Relaxed structures from a DFT study of Ru(C2H5)Cp(CO)2 adsorbed on Ru(10-15) precovered with 5.9 O per nm²

They can include metastable forms and reference structures, such as a clean host or a free molecule. Learned potentials proposed many of the starting structures, and made any amorphous part.

A slab (C9H10O12Ru101), relaxed in rev-vdW-DF2 with the first 50 atoms held:
132
Lattice="14.2115 0 0 -6.4626 11.9131 0 0 0 27.5" pbc="T T F"
Ru 7.378 0.919 6
Ru 6.086 3.301 6
Ru 4.793 5.684 6
Ru 3.501 8.067 6
Ru 2.208 10.449 6
Ru 0.273 0.148 6.134
Ru -1.02 2.53 6.134
Ru -2.312 4.913 6.134
Ru -3.605 7.296 6.134
Ru -4.897 9.678 6.134
Ru 4.793 1.058 6.803
Ru 3.501 3.441 6.803
Ru 2.208 5.824 6.803
Ru 0.916 8.206 6.803
Ru -0.377 10.589 6.803
Ru 11.899 0.287 6.937
Ru 10.607 2.67 6.937
Ru 9.314 5.053 6.937
Ru 8.022 7.435 6.937
Ru 6.729 9.818 6.937
Ru 2.208 1.198 7.607
Ru 0.916 3.581 7.607
Ru -0.377 5.963 7.607
Ru -1.669 8.346 7.607
Ru -2.962 10.729 7.607
Ru 9.314 0.427 7.741
Ru 8.022 2.81 7.741
Ru 6.729 5.192 7.741
Ru 5.437 7.575 7.741
Ru 4.144 9.957 7.741
Ru -0.377 1.338 8.41
Ru -1.669 3.72 8.41
Ru -2.962 6.103 8.41
Ru -4.254 8.485 8.41
Ru -5.547 10.868 8.41
Ru 6.729 0.567 8.544
Ru 5.437 2.949 8.544
Ru 4.144 5.332 8.544
Ru 2.852 7.714 8.544
Ru 1.559 10.097 8.544
Ru 11.25 1.477 9.214
Ru 9.957 3.86 9.214
Ru 8.665 6.242 9.214
Ru 7.372 8.625 9.214
Ru 6.08 11.008 9.214
Ru 4.144 0.706 9.348
Ru 2.852 3.089 9.348
Ru 1.559 5.471 9.348
Ru 0.267 7.854 9.348
Ru -1.026 10.237 9.348
Ru 8.646 1.61 9.998
Ru 6.101 6.397 10.033
Ru 4.777 8.762 9.993
Ru 3.513 11.161 10.038
Ru 1.585 0.844 10.128
Ru 0.274 3.231 10.136
Ru 7.396 4.008 10.065
Ru -1.021 5.61 10.125
Ru -2.318 7.993 10.098
Ru -3.607 10.381 10.116
Ru 6.067 1.756 10.81
Ru 4.786 4.139 10.794
Ru 3.482 6.538 10.792
Ru 2.204 8.909 10.801
Ru 0.906 11.288 10.81
Ru 13.163 0.977 10.944
Ru 11.896 3.385 10.941
Ru 9.303 8.1 10.941
Ru 8.022 10.528 10.896
Ru 10.564 5.726 10.963
Ru 3.477 1.88 11.615
Ru 2.185 4.254 11.602
Ru 0.889 6.643 11.61
Ru -0.403 9.026 11.613
Ru -1.707 11.421 11.603
Ru 10.66 1.07 11.752
Ru 9.311 3.528 11.817
Ru 8.007 5.895 11.807
Ru 6.706 8.285 11.763
Ru 5.413 10.659 11.779
Ru 0.988 2.049 12.348
Ru -1.68 6.852 12.296
Ru -2.946 9.172 12.278
Ru -0.293 4.486 12.353
Ru -4.198 11.549 12.368
Ru 7.888 1.193 12.534
Ru 5.334 6.031 12.485
Ru 4.072 8.394 12.47
Ru 2.789 10.737 12.483
Ru 6.704 3.68 12.583
O 9.574 1.964 13.135
Ru 8.696 9.337 13.061
Ru 12.648 2.19 13.178
Ru 11.348 4.595 13.169
Ru 10.097 7.006 13.243
Ru 7.401 11.647 13.214
Ru 4.116 3.767 13.337
Ru 2.838 6.16 13.331
Ru 1.569 8.552 13.342
O 6.435 9.793 13.348
Ru 0.264 10.936 13.344
Ru 5.42 1.427 13.351
C 6.998 5.363 13.913
O 0.087 1.465 14.018
O -1.171 3.99 14.04
O -5.015 10.991 14.103
Ru 8.854 4.829 14.281
O 6.102 6.036 14.466
O 5.861 0.092 14.67
O 4.595 2.498 14.704
O 3.266 4.861 14.663
O 2.047 7.28 14.683
O 0.759 9.66 14.687
C 10.345 3.59 14.835
H 7.488 1.936 15.14
C 9.105 7.918 15.145
C -3.667 8.033 15.132
H -3.096 8.963 15.085
H 8.428 8.763 15.32
C -3.142 6.729 15.363
H -2.082 6.502 15.485
O 10.844 2.842 15.592
C 8.759 6.587 15.701
C 9.986 5.888 15.915
C 7.856 3.886 16.049
H 6.836 4.29 16.049
C 7.833 2.374 16.087
H 8.804 1.93 16.33
H 7.85 6.445 16.282
H 10.174 5.186 16.725
H 7.101 2.044 16.847
H 8.382 4.29 16.925

A slab (C9H10O12Ru101), relaxed in rev-vdW-DF2 with the first 50 atoms held:
132
Lattice="14.2115 0 0 -6.4626 11.9131 0 0 0 27.5" pbc="T T F"
Ru 7.378 0.919 6
Ru 6.086 3.301 6
Ru 4.793 5.684 6
Ru 3.501 8.067 6
Ru 2.208 10.449 6
Ru 0.273 0.148 6.134
Ru -1.02 2.53 6.134
Ru -2.312 4.913 6.134
Ru -3.605 7.296 6.134
Ru -4.897 9.678 6.134
Ru 4.793 1.058 6.803
Ru 3.501 3.441 6.803
Ru 2.208 5.824 6.803
Ru 0.916 8.206 6.803
Ru -0.377 10.589 6.803
Ru 11.899 0.287 6.937
Ru 10.607 2.67 6.937
Ru 9.314 5.053 6.937
Ru 8.022 7.435 6.937
Ru 6.729 9.818 6.937
Ru 2.208 1.198 7.607
Ru 0.916 3.581 7.607
Ru -0.377 5.963 7.607
Ru -1.669 8.346 7.607
Ru -2.962 10.729 7.607
Ru 9.314 0.427 7.741
Ru 8.022 2.81 7.741
Ru 6.729 5.192 7.741
Ru 5.437 7.575 7.741
Ru 4.144 9.957 7.741
Ru -0.377 1.338 8.41
Ru -1.669 3.72 8.41
Ru -2.962 6.103 8.41
Ru -4.254 8.485 8.41
Ru -5.547 10.868 8.41
Ru 6.729 0.567 8.544
Ru 5.437 2.949 8.544
Ru 4.144 5.332 8.544
Ru 2.852 7.714 8.544
Ru 1.559 10.097 8.544
Ru 11.25 1.477 9.214
Ru 9.957 3.86 9.214
Ru 8.665 6.242 9.214
Ru 7.372 8.625 9.214
Ru 6.08 11.008 9.214
Ru 4.144 0.706 9.348
Ru 2.852 3.089 9.348
Ru 1.559 5.471 9.348
Ru 0.267 7.854 9.348
Ru -1.026 10.237 9.348
Ru 8.66 1.616 10.009
Ru 7.369 3.991 10.023
Ru 6.076 6.381 9.993
Ru 4.791 8.765 10.025
Ru 3.494 11.153 10.004
Ru 1.574 0.839 10.136
Ru 0.286 3.234 10.124
Ru -1.005 5.631 10.128
Ru -2.314 7.994 10.145
Ru -3.603 10.384 10.138
Ru 6.097 1.78 10.8
Ru 4.796 4.126 10.784
Ru 3.478 6.522 10.79
Ru 2.214 8.903 10.804
Ru 0.878 11.274 10.81
Ru 13.153 0.962 10.931
Ru 11.852 3.353 10.927
Ru 10.575 5.736 10.931
Ru 9.277 8.122 10.951
Ru 8.001 10.495 10.951
Ru 3.451 1.868 11.631
Ru 2.156 4.276 11.624
Ru -0.422 9.033 11.618
Ru -1.691 11.392 11.616
Ru 10.614 1.137 11.72
Ru 8.017 5.911 11.684
Ru 0.892 6.619 11.664
Ru 6.648 8.211 11.742
Ru 9.29 3.466 11.847
Ru 5.371 10.668 11.832
Ru 0.929 2.055 12.332
Ru -0.357 4.432 12.331
Ru 5.361 5.976 12.445
Ru -1.65 6.816 12.376
Ru -2.908 9.22 12.361
Ru -4.173 11.597 12.354
Ru 8.043 1.285 12.488
Ru 4.066 8.487 12.546
Ru 2.866 10.849 12.496
Ru 6.747 3.748 12.782
Ru 12.561 2.179 13.148
Ru 11.286 4.569 13.153
Ru 9.978 6.905 13.165
Ru 7.403 11.753 13.15
Ru 5.384 1.466 13.291
Ru 4.124 3.716 13.286
Ru 1.577 8.453 13.291
Ru 8.584 9.314 13.296
Ru 2.951 6.218 13.378
Ru 0.283 10.945 13.374
O 8.414 2.925 13.61
O 6.999 8.441 13.641
O 4.464 10.162 13.594
C 7.262 5.501 14.029
O -3.898 8.727 14.01
O -5.122 11.073 14.02
O 0.024 1.572 14.064
O -1.273 3.916 14.052
O -2.549 6.296 14.083
O 8.332 5.982 14.41
O 5.767 0.212 14.569
O 0.735 9.463 14.561
H 2.045 2.853 14.786
H 0.887 5.229 14.818
C 2.624 3.772 14.908
Ru 5.497 5.277 14.942
C 1.955 5.087 14.991
C 3.782 3.824 15.788
C 2.745 5.918 15.825
C 5.716 6.954 15.79
H 7.444 3.668 15.871
H 4.245 2.935 16.213
H 2.443 6.891 16.212
O 5.775 7.975 16.322
C 6.78 4.329 16.444
C 3.844 5.135 16.391
H 8.241 5.894 16.864
H 6.061 3.703 16.994
C 7.558 5.215 17.394
H 4.238 5.324 17.39
H 6.901 5.822 18.035
H 8.18 4.593 18.062

A slab (C9H10O12Ru101), relaxed in rev-vdW-DF2 with the first 50 atoms held:
132
Lattice="14.2115 0 0 -6.4626 11.9131 0 0 0 27.5" pbc="T T F"
Ru 7.378 0.919 6
Ru 6.086 3.301 6
Ru 4.793 5.684 6
Ru 3.501 8.067 6
Ru 2.208 10.449 6
Ru 0.273 0.148 6.134
Ru -1.02 2.53 6.134
Ru -2.312 4.913 6.134
Ru -3.605 7.296 6.134
Ru -4.897 9.678 6.134
Ru 4.793 1.058 6.803
Ru 3.501 3.441 6.803
Ru 2.208 5.824 6.803
Ru 0.916 8.206 6.803
Ru -0.377 10.589 6.803
Ru 11.899 0.287 6.937
Ru 10.607 2.67 6.937
Ru 9.314 5.053 6.937
Ru 8.022 7.435 6.937
Ru 6.729 9.818 6.937
Ru 2.208 1.198 7.607
Ru 0.916 3.581 7.607
Ru -0.377 5.963 7.607
Ru -1.669 8.346 7.607
Ru -2.962 10.729 7.607
Ru 9.314 0.427 7.741
Ru 8.022 2.81 7.741
Ru 6.729 5.192 7.741
Ru 5.437 7.575 7.741
Ru 4.144 9.957 7.741
Ru -0.377 1.338 8.41
Ru -1.669 3.72 8.41
Ru -2.962 6.103 8.41
Ru -4.254 8.485 8.41
Ru -5.547 10.868 8.41
Ru 6.729 0.567 8.544
Ru 5.437 2.949 8.544
Ru 4.144 5.332 8.544
Ru 2.852 7.714 8.544
Ru 1.559 10.097 8.544
Ru 11.25 1.477 9.214
Ru 9.957 3.86 9.214
Ru 8.665 6.242 9.214
Ru 7.372 8.625 9.214
Ru 6.08 11.008 9.214
Ru 4.144 0.706 9.348
Ru 2.852 3.089 9.348
Ru 1.559 5.471 9.348
Ru 0.267 7.854 9.348
Ru -1.026 10.237 9.348
Ru 8.708 1.635 10.047
Ru 7.364 3.995 9.985
Ru 6.11 6.39 10.035
Ru 4.797 8.783 10.022
Ru 3.466 11.14 9.985
Ru 0.276 3.219 10.128
Ru -1.025 5.624 10.111
Ru -2.313 7.975 10.118
Ru -3.605 10.375 10.135
Ru 1.57 0.844 10.151
Ru 6.089 1.773 10.801
Ru 4.797 4.13 10.792
Ru 3.464 6.519 10.807
Ru 2.204 8.915 10.768
Ru 13.193 0.982 10.919
Ru 10.594 5.747 10.895
Ru 7.967 10.493 10.936
Ru 0.888 11.259 10.851
Ru 11.876 3.35 10.955
Ru 9.286 8.122 10.961
Ru 3.461 1.877 11.636
Ru 2.154 4.269 11.588
Ru 0.9 6.654 11.639
Ru -0.409 9.036 11.571
Ru -1.714 11.408 11.586
Ru 8.034 5.908 11.748
Ru 10.608 1.182 11.76
Ru 9.333 3.491 11.751
Ru 5.464 10.667 11.779
Ru 6.679 8.262 11.863
Ru -0.382 4.459 12.291
Ru -2.909 9.143 12.342
Ru 0.921 2.097 12.381
Ru -1.75 6.724 12.353
Ru -4.218 11.52 12.374
Ru 8.015 1.239 12.458
Ru 5.395 6.119 12.472
Ru 4.134 8.33 12.502
Ru 6.627 3.622 12.605
Ru 2.74 10.731 12.551
Ru 12.564 2.288 13.236
O 8.357 4.52 13.173
Ru 11.344 4.52 13.175
Ru 9.974 7.022 13.176
O 4.367 11.656 13.177
Ru 7.453 11.718 13.172
Ru 5.437 1.526 13.281
Ru 4.199 3.724 13.284
Ru 1.571 8.554 13.277
Ru 8.725 9.284 13.252
Ru 2.798 6.141 13.351
Ru 0.284 10.917 13.409
O 5.752 7.763 13.618
O 0.002 1.573 14.073
O -5.108 11.031 14.095
O 5.797 3.194 14.417
O -1.98 9.27 14.381
O 3.154 4.726 14.522
C -0.787 9.512 14.488
O 5.959 0.299 14.606
O 11.71 3.383 14.616
H -1.24 6.848 14.594
O 9.208 7.946 14.595
C 2.045 7.964 15.127
H 0.186 5.994 15.244
C -0.728 6.533 15.536
O 2.847 7.208 15.613
Ru 0.765 9.377 15.727
H 8.412 0.29 15.784
H -1.409 5.808 16.014
C -0.466 7.71 16.446
H 3.596 10.152 16.414
C 1.714 11.369 16.44
H -1.413 8.171 16.761
C 2.584 10.299 16.785
H -0.404 11.814 17.039
C 0.467 11.172 17.124
H 0.076 7.36 17.337
C 1.876 9.421 17.666
C 0.574 9.983 17.89
H 2.267 8.503 18.098
H -0.205 9.559 18.517

A slab (C9H10O12Ru101), relaxed in rev-vdW-DF2 with the first 50 atoms held:
132
Lattice="14.2115 0 0 -6.4626 11.9131 0 0 0 27.5" pbc="T T F"
Ru 7.378 0.919 6
Ru 6.086 3.301 6
Ru 4.793 5.684 6
Ru 3.501 8.067 6
Ru 2.208 10.449 6
Ru 0.273 0.148 6.134
Ru -1.02 2.53 6.134
Ru -2.312 4.913 6.134
Ru -3.605 7.296 6.134
Ru -4.897 9.678 6.134
Ru 4.793 1.058 6.803
Ru 3.501 3.441 6.803
Ru 2.208 5.824 6.803
Ru 0.916 8.206 6.803
Ru -0.377 10.589 6.803
Ru 11.899 0.287 6.937
Ru 10.607 2.67 6.937
Ru 9.314 5.053 6.937
Ru 8.022 7.435 6.937
Ru 6.729 9.818 6.937
Ru 2.208 1.198 7.607
Ru 0.916 3.581 7.607
Ru -0.377 5.963 7.607
Ru -1.669 8.346 7.607
Ru -2.962 10.729 7.607
Ru 9.314 0.427 7.741
Ru 8.022 2.81 7.741
Ru 6.729 5.192 7.741
Ru 5.437 7.575 7.741
Ru 4.144 9.957 7.741
Ru -0.377 1.338 8.41
Ru -1.669 3.72 8.41
Ru -2.962 6.103 8.41
Ru -4.254 8.485 8.41
Ru -5.547 10.868 8.41
Ru 6.729 0.567 8.544
Ru 5.437 2.949 8.544
Ru 4.144 5.332 8.544
Ru 2.852 7.714 8.544
Ru 1.559 10.097 8.544
Ru 11.25 1.477 9.214
Ru 9.957 3.86 9.214
Ru 8.665 6.242 9.214
Ru 7.372 8.625 9.214
Ru 6.08 11.008 9.214
Ru 4.144 0.706 9.348
Ru 2.852 3.089 9.348
Ru 1.559 5.471 9.348
Ru 0.267 7.854 9.348
Ru -1.026 10.237 9.348
Ru 8.665 1.632 10.025
Ru 7.357 3.996 9.983
Ru 6.089 6.392 10
Ru 4.794 8.757 10.013
Ru 3.504 11.147 10.012
Ru 1.558 0.851 10.122
Ru 0.267 3.227 10.099
Ru -1.018 5.616 10.13
Ru -2.303 7.985 10.134
Ru -3.605 10.398 10.138
Ru 6.07 1.754 10.827
Ru 4.796 4.141 10.794
Ru 3.508 6.528 10.777
Ru 2.218 8.907 10.795
Ru 0.883 11.282 10.8
Ru 13.182 0.954 10.923
Ru 11.864 3.385 10.924
Ru 10.619 5.752 10.939
Ru 9.273 8.117 10.942
Ru 7.987 10.506 10.944
Ru 3.464 1.852 11.604
Ru 2.182 4.261 11.643
Ru 0.88 6.651 11.626
Ru -0.437 9.051 11.595
Ru -1.701 11.414 11.63
Ru 10.574 1.135 11.711
Ru 6.735 8.24 11.745
Ru 9.368 3.473 11.766
Ru 8.012 5.941 11.777
Ru 5.376 10.629 11.822
Ru 0.867 2.068 12.3
Ru -0.342 4.382 12.315
Ru -1.601 6.811 12.37
Ru -2.925 9.213 12.36
Ru -4.238 11.622 12.361
Ru 8 1.18 12.47
Ru 6.684 3.6 12.512
Ru 5.393 6.011 12.53
Ru 2.881 10.86 12.489
Ru 4.09 8.499 12.713
Ru 12.57 2.192 13.102
O 8.301 4.487 13.143
Ru 7.366 11.76 13.149
Ru 11.38 4.525 13.243
Ru 10.003 7.006 13.162
Ru 8.693 9.315 13.159
Ru 4.164 3.877 13.287
Ru 2.99 6.229 13.307
Ru 1.558 8.482 13.298
Ru 0.302 10.902 13.35
Ru 5.459 1.443 13.354
O 4.486 10.27 13.594
O -5.19 11.108 14.021
O -2.539 6.334 14.053
O -3.837 8.742 14.075
O 4.592 5.548 14.349
O 3.13 7.894 14.407
O 4.62 2.616 14.631
O 0.668 9.51 14.611
O 5.913 0.121 14.651
C 12.745 1.321 14.905
H 0.094 5.484 14.967
C 10.584 3.962 15.112
O 13.095 0.216 15.27
H 10.404 0.279 15.344
H 9.303 1.677 15.253
H 1.19 3.067 15.516
Ru 12.367 3.157 15.578
O 9.577 4.321 15.603
C -0.204 4.804 15.765
C 9.925 1.073 15.935
C 0.374 3.542 16.061
H 9.233 0.579 16.639
C 10.923 1.915 16.711
C -1.252 5.046 16.717
H -1.889 5.928 16.738
C -0.322 2.986 17.189
H 11.567 1.278 17.334
H 10.402 2.639 17.35
C -1.302 3.942 17.612
H -0.103 2.033 17.663
H -1.985 3.83 18.45

A slab (C9H10O12Ru101), relaxed in rev-vdW-DF2 with the first 50 atoms held:
132
Lattice="14.2115 0 0 -6.4626 11.9131 0 0 0 27.5" pbc="T T F"
Ru 7.378 0.919 6
Ru 6.086 3.301 6
Ru 4.793 5.684 6
Ru 3.501 8.067 6
Ru 2.208 10.449 6
Ru 0.273 0.148 6.134
Ru -1.02 2.53 6.134
Ru -2.312 4.913 6.134
Ru -3.605 7.296 6.134
Ru -4.897 9.678 6.134
Ru 4.793 1.058 6.803
Ru 3.501 3.441 6.803
Ru 2.208 5.824 6.803
Ru 0.916 8.206 6.803
Ru -0.377 10.589 6.803
Ru 11.899 0.287 6.937
Ru 10.607 2.67 6.937
Ru 9.314 5.053 6.937
Ru 8.022 7.435 6.937
Ru 6.729 9.818 6.937
Ru 2.208 1.198 7.607
Ru 0.916 3.581 7.607
Ru -0.377 5.963 7.607
Ru -1.669 8.346 7.607
Ru -2.962 10.729 7.607
Ru 9.314 0.427 7.741
Ru 8.022 2.81 7.741
Ru 6.729 5.192 7.741
Ru 5.437 7.575 7.741
Ru 4.144 9.957 7.741
Ru -0.377 1.338 8.41
Ru -1.669 3.72 8.41
Ru -2.962 6.103 8.41
Ru -4.254 8.485 8.41
Ru -5.547 10.868 8.41
Ru 6.729 0.567 8.544
Ru 5.437 2.949 8.544
Ru 4.144 5.332 8.544
Ru 2.852 7.714 8.544
Ru 1.559 10.097 8.544
Ru 11.25 1.477 9.214
Ru 9.957 3.86 9.214
Ru 8.665 6.242 9.214
Ru 7.372 8.625 9.214
Ru 6.08 11.008 9.214
Ru 4.144 0.706 9.348
Ru 2.852 3.089 9.348
Ru 1.559 5.471 9.348
Ru 0.267 7.854 9.348
Ru -1.026 10.237 9.348
Ru 8.673 1.626 10.018
Ru 7.353 3.993 9.978
Ru 6.096 6.389 10.008
Ru 4.794 8.766 9.996
Ru 3.505 11.147 9.998
Ru 1.563 0.85 10.14
Ru 0.289 3.232 10.137
Ru -1.011 5.618 10.136
Ru -2.304 7.994 10.132
Ru -3.594 10.39 10.127
Ru 6.081 1.742 10.795
Ru 4.785 4.137 10.801
Ru 3.507 6.537 10.788
Ru 2.205 8.904 10.791
Ru 0.899 11.291 10.795
Ru 13.164 0.982 10.929
Ru 11.872 3.368 10.929
Ru 10.605 5.754 10.929
Ru 9.268 8.118 10.946
Ru 8.004 10.485 10.938
Ru 3.45 1.857 11.596
Ru 2.174 4.262 11.647
Ru 0.884 6.645 11.639
Ru -0.44 9.039 11.593
Ru 10.577 1.107 11.748
Ru 6.705 8.263 11.72
Ru -1.699 11.416 11.68
Ru 9.351 3.476 11.771
Ru 8.009 5.934 11.782
Ru 5.397 10.632 11.751
Ru 0.969 2.058 12.366
Ru -0.334 4.439 12.361
Ru -1.603 6.851 12.364
Ru -2.938 9.199 12.355
Ru 2.855 10.839 12.434
Ru -4.224 11.588 12.36
Ru 7.966 1.19 12.49
Ru 6.697 3.603 12.499
Ru 5.397 5.98 12.522
Ru 4.071 8.471 12.537
Ru 12.525 2.189 13.141
Ru 11.308 4.567 13.148
Ru 7.345 11.699 13.132
O 8.306 4.486 13.171
Ru 10 6.98 13.153
Ru 8.662 9.31 13.2
Ru 5.485 1.404 13.289
Ru 4.136 3.895 13.301
Ru 3.002 6.266 13.348
Ru 1.623 8.484 13.288
Ru 0.272 10.983 13.289
O -0.031 1.524 14.017
O -2.556 6.318 14.043
O -5.186 11.102 14.03
O -1.265 3.91 14.065
O -3.833 8.72 14.072
O 4.602 5.539 14.36
O 3.256 8.008 14.356
O 4.609 2.445 14.532
O 0.676 9.678 14.52
H 7.789 8.292 14.734
H 5.939 10.1 14.936
H 5.426 8.527 15.575
C 7.582 8.877 15.694
C 6.143 9.348 15.726
O 7.235 4.933 15.818
H 8.279 9.713 15.825
H -3.129 6.679 16.191
C 7.621 5.93 16.259
H -3.648 9.29 16.463
H 5.916 9.83 16.69
C -3.645 7.134 17.032
Ru 8.285 7.434 17.165
C -3.897 8.525 17.194
C 6.653 7.576 18.049
C 10.07 6.46 18.201
H 10.125 5.392 18.392
C -4.562 8.727 18.439
O 5.678 7.642 18.669
H -4.866 9.681 18.858
C 9.506 7.438 19.064
H 9.051 7.248 20.033

A slab (C9H10O12Ru101), relaxed in rev-vdW-DF2 with the first 50 atoms held:
132
Lattice="14.2115 0 0 -6.4626 11.9131 0 0 0 27.5" pbc="T T F"
Ru 7.378 0.919 6
Ru 6.086 3.302 6
Ru 4.793 5.684 6
Ru 3.501 8.067 6
Ru 2.208 10.449 6
Ru 0.273 0.148 6.134
Ru -1.02 2.53 6.134
Ru -2.312 4.913 6.134
Ru -3.605 7.296 6.134
Ru -4.897 9.678 6.134
Ru 4.793 1.058 6.804
Ru 3.501 3.441 6.804
Ru 2.208 5.824 6.804
Ru 0.916 8.206 6.804
Ru -0.377 10.589 6.804
Ru 11.899 0.288 6.937
Ru 10.607 2.67 6.937
Ru 9.314 5.053 6.937
Ru 8.022 7.435 6.937
Ru 6.729 9.818 6.937
Ru 2.208 1.198 7.607
Ru 0.916 3.581 7.607
Ru -0.377 5.963 7.607
Ru -1.669 8.346 7.607
Ru -2.962 10.728 7.607
Ru 9.314 0.427 7.741
Ru 8.022 2.81 7.741
Ru 6.729 5.192 7.741
Ru 5.437 7.575 7.741
Ru 4.144 9.958 7.741
Ru -0.377 1.338 8.41
Ru -1.669 3.72 8.41
Ru -2.962 6.103 8.41
Ru -4.254 8.485 8.41
Ru -5.547 10.868 8.41
Ru 6.729 0.567 8.544
Ru 5.437 2.949 8.544
Ru 4.144 5.332 8.544
Ru 2.852 7.714 8.544
Ru 1.559 10.097 8.544
Ru 11.25 1.477 9.214
Ru 9.957 3.86 9.214
Ru 8.665 6.242 9.214
Ru 7.372 8.625 9.214
Ru 6.08 11.008 9.214
Ru 4.144 0.706 9.348
Ru 2.852 3.089 9.348
Ru 1.559 5.471 9.348
Ru 0.267 7.854 9.348
Ru -1.026 10.237 9.348
Ru 8.673 1.627 10.019
Ru 7.353 3.993 9.978
Ru 6.096 6.389 10.008
Ru 4.794 8.766 9.998
Ru 3.505 11.146 9.999
Ru 1.563 0.851 10.14
Ru 0.288 3.232 10.137
Ru -1.012 5.618 10.136
Ru -2.304 7.993 10.131
Ru -3.594 10.391 10.126
Ru 6.081 1.741 10.795
Ru 4.785 4.136 10.8
Ru 3.507 6.537 10.789
Ru 2.206 8.904 10.792
Ru 0.9 11.291 10.795
Ru 13.164 0.982 10.929
Ru 11.871 3.369 10.93
Ru 10.606 5.754 10.93
Ru 9.267 8.118 10.944
Ru 8.002 10.487 10.937
Ru 3.45 1.857 11.596
Ru 2.174 4.263 11.647
Ru 0.883 6.644 11.637
Ru -0.44 9.039 11.591
Ru 10.576 1.107 11.749
Ru 6.705 8.262 11.72
Ru -1.699 11.417 11.679
Ru 9.35 3.477 11.774
Ru 8.008 5.933 11.783
Ru 5.398 10.632 11.755
Ru -2.934 9.201 12.349
Ru 0.969 2.059 12.365
Ru -0.334 4.439 12.361
Ru -1.604 6.85 12.365
Ru 2.855 10.839 12.435
Ru -4.224 11.589 12.36
Ru 7.966 1.19 12.491
Ru 6.696 3.602 12.498
Ru 5.398 5.978 12.521
Ru 4.07 8.473 12.542
Ru 12.525 2.189 13.142
Ru 7.348 11.7 13.131
O 8.3 4.486 13.175
Ru 11.308 4.57 13.151
Ru 9.999 6.979 13.15
Ru 8.66 9.315 13.194
Ru 5.485 1.403 13.289
Ru 4.135 3.894 13.3
Ru 3.004 6.261 13.349
Ru 1.618 8.482 13.287
Ru 0.271 10.982 13.289
O -0.029 1.523 14.018
O -2.559 6.322 14.046
O -5.183 11.1 14.034
O -1.264 3.911 14.064
O -3.833 8.724 14.057
O 4.611 5.536 14.361
O 3.239 8.002 14.357
O 4.605 2.442 14.531
O 0.669 9.674 14.519
H 7.961 8.412 14.841
H 5.617 9.411 14.887
H 5.649 7.789 15.614
C 6.018 8.819 15.731
C 7.528 8.89 15.791
H 7.886 9.924 15.889
O 7.848 5.111 16.051
H -2.824 7.445 16.114
H -3.809 9.945 16.247
C 8.128 6.146 16.487
H 5.572 9.233 16.649
C -3.334 7.883 16.968
C -3.837 9.212 17.05
Ru 8.602 7.771 17.293
C -3.588 7.24 18.228
C 7.049 7.699 18.317
C -4.42 9.399 18.337
H -3.314 6.222 18.49
H -4.868 10.314 18.713
O 6.132 7.649 19.023
C -4.256 8.17 19.068
H 9.627 7.988 20.088
